Relaxed structures: I4/mcm TlInTe2(100) on P63mc CdSe(10-10)

1 cell of TlInTe2(100) on 2 of CdSe(10-10), with [001] along [0001]; the film is strained by +1.4% and −2.5% in the plane and +0.6% along its normal. The learned potential PET-MAD placed the film on the substrate, for up to three pairs of terminations. DFT then relaxed up to 6 Å on each side of the interface, with the rest of the substrate held and the rest of the film rigid, and the same atoms of each slab alone.

The interface (24 Cd, 12 In, 24 Se, 24 Te and 12 Tl atoms), relaxed in r2SCAN+rVV10:
96
Lattice="0 7.0487 0 -8.6569 0 0 0 0 60.48" pbc="T T F"
Se -6.494 4.154 6.651
Se -2.165 4.154 6.651
Cd -6.49 6.536 7.488
Cd -2.161 6.536 7.488
Cd -4.328 3.524 7.999
Cd 0 3.524 7.999
Se -8.656 0.805 8.119
Se -4.327 0.805 8.119
Se -4.329 4.354 10.553
Se -0.001 4.354 10.553
Cd -8.656 7.003 10.638
Cd -4.328 7.003 10.638
Se -6.493 0.87 11.831
Se -2.164 0.87 11.831
Cd -6.493 3.523 11.831
Cd -2.164 3.523 11.831
Se -6.493 4.394 14.33
Se -2.164 4.394 14.33
Cd -6.493 7.047 14.33
Cd -2.164 7.047 14.33
Se -4.329 0.87 15.579
Se 0 0.87 15.579
Cd -4.329 3.523 15.579
Cd 0 3.523 15.579
Se -4.329 4.394 18.078
Se 0 4.394 18.078
Cd -4.329 7.047 18.078
Cd 0 7.047 18.078
Se -6.493 0.87 19.328
Se -2.164 0.87 19.328
Cd -6.493 3.523 19.328
Cd -2.164 3.523 19.328
Se -6.493 4.394 21.827
Se -2.164 4.394 21.827
Cd -6.493 7.047 21.827
Cd -2.164 7.047 21.827
Se -4.326 0.861 23.03
Cd -4.336 3.503 23.024
Se -0.007 0.844 23.127
Cd -8.646 3.502 23.071
Se -4.328 4.34 25.522
Cd -4.399 7.031 25.514
Se -0.003 4.396 25.6
Cd -8.644 0.072 25.703
Cd -2.16 3.086 26.228
Cd -6.503 3.35 26.719
Se -2.283 0.629 26.939
Se -6.432 0.771 26.931
Te -5.694 4.93 29.178
Te -0.193 1.795 29.455
Tl -2.803 6.895 30.294
In -7.208 6.874 30.576
In -7.111 3.327 31.001
Tl -2.79 3.408 31.079
Te -5.488 1.407 32.248
Te -0.048 5.209 32.365
Te -1.287 1.589 33.504
Te -4.398 5.083 33.522
In -2.834 6.863 35.049
Tl -7.16 3.341 35.071
In -2.829 3.338 35.084
Tl -7.165 6.867 35.066
Te -4.381 1.564 36.629
Te -1.277 5.119 36.625
Te -0.055 1.561 37.799
Te -5.608 5.115 37.796
In -7.163 3.338 39.341
Tl -2.836 3.343 39.358
In -7.157 6.862 39.376
Tl -2.832 6.866 39.363
Te -5.605 1.595 40.918
Te -0.052 5.088 40.922
Te -1.279 1.591 42.088
Te -4.384 5.086 42.092
In -2.834 6.863 43.634
Tl -7.16 3.341 43.655
In -2.829 3.338 43.668
Tl -7.165 6.867 43.65
Te -4.381 1.564 45.214
Te -1.277 5.119 45.21
Te -0.055 1.561 46.384
Te -5.608 5.115 46.38
In -7.163 3.338 47.926
Tl -2.836 3.343 47.942
Tl -2.832 6.866 47.947
In -7.157 6.862 47.961
Te -5.588 1.589 49.485
Te -0.073 5.093 49.49
Te -1.294 1.578 50.737
Te -4.379 5.104 50.73
Tl -7.155 6.879 52.049
Tl -7.168 3.353 52.05
In -2.842 3.341 52.348
In -2.846 6.868 52.347
Te -4.453 1.583 53.805
Te -1.231 5.107 53.798

The strained slab of I4/mcm TlInTe2(100) alone (12 In, 24 Te and 12 Tl atoms), relaxed in r2SCAN+rVV10:
48
Lattice="0 7.0487 0 -8.6569 0 0 0 0 38.4" pbc="T T F"
Te -0.098 1.622 6.908
Te -5.586 5.148 6.908
In -7.122 3.352 8.387
In -7.219 6.877 8.389
Tl -2.618 3.193 8.645
Tl -3.064 6.714 8.643
Te -5.63 1.561 10.015
Te -0.047 5.085 10.02
Te -1.264 1.572 11.227
Te -4.403 5.078 11.231
Tl -7.16 3.329 12.777
In -2.829 3.326 12.79
Tl -7.165 6.856 12.772
In -2.834 6.851 12.755
Te -4.381 1.553 14.335
Te -1.277 5.107 14.331
Te -0.055 1.55 15.505
Te -5.608 5.103 15.502
In -7.163 3.327 17.047
Tl -2.836 3.331 17.064
In -7.157 6.85 17.082
Tl -2.832 6.854 17.069
Te -5.605 1.583 18.624
Te -0.052 5.077 18.628
Te -1.279 1.579 19.794
Te -4.384 5.074 19.798
In -2.834 6.851 21.34
Tl -7.16 3.329 21.361
In -2.829 3.326 21.375
Tl -7.165 6.856 21.356
Te -4.381 1.553 22.92
Te -1.277 5.107 22.916
Te -0.055 1.55 24.09
Te -5.608 5.103 24.087
In -7.163 3.327 25.632
Tl -2.836 3.331 25.648
In -7.157 6.85 25.667
Tl -2.832 6.854 25.654
Te -5.588 1.578 27.191
Te -0.073 5.082 27.196
Te -1.294 1.566 28.444
Te -4.379 5.092 28.436
Tl -7.168 3.342 29.756
Tl -7.155 6.867 29.755
In -2.842 3.329 30.054
In -2.846 6.856 30.053
Te -4.453 1.571 31.511
Te -1.231 5.096 31.504
